Relaxed crystal structures

Ca3Ta2O8 (I41/a), relaxed in r2SCAN:
{"group": "I4_1/a", "origin": 2, "cell": {"a": 11.668, "c": 10.036}, "sites": [["Ca", "4a", 0, 0.25, 0.125], ["Ca", "4b", 0, 0.25, 0.625], ["Ca", "16f", 0.128, 0.0488, 0.4001], ["Ta", "16f", 0.0806, 0.0565, 0.8742], ["O", "16f", 0.0397, 0.4019, 0.0099], ["O", "16f", 0.0393, 0.4375, 0.7452], ["O", "16f", 0.0546, 0.3869, 0.4437], ["O", "16f", 0.187, 0.4616, 0.2295]]}

Ca5Ta4O15 (P-3c1), relaxed in r2SCAN:
{"group": "P-3c1", "cell": {"a": 5.484, "c": 23.238}, "sites": [["Ca", "2b", 0, 0, 0], ["Ca", "4d", "1/3", "2/3", 0.1169], ["Ca", "4d", "1/3", "2/3", 0.2685], ["Ta", "4c", 0, 0, 0.1569], ["Ta", "4d", "1/3", "2/3", 0.4475], ["O", "6e", 0.5, 0, 0], ["O", "12g", 0.0734, 0.338, 0.1928], ["O", "12g", 0.0976, 0.3223, 0.9044]]}
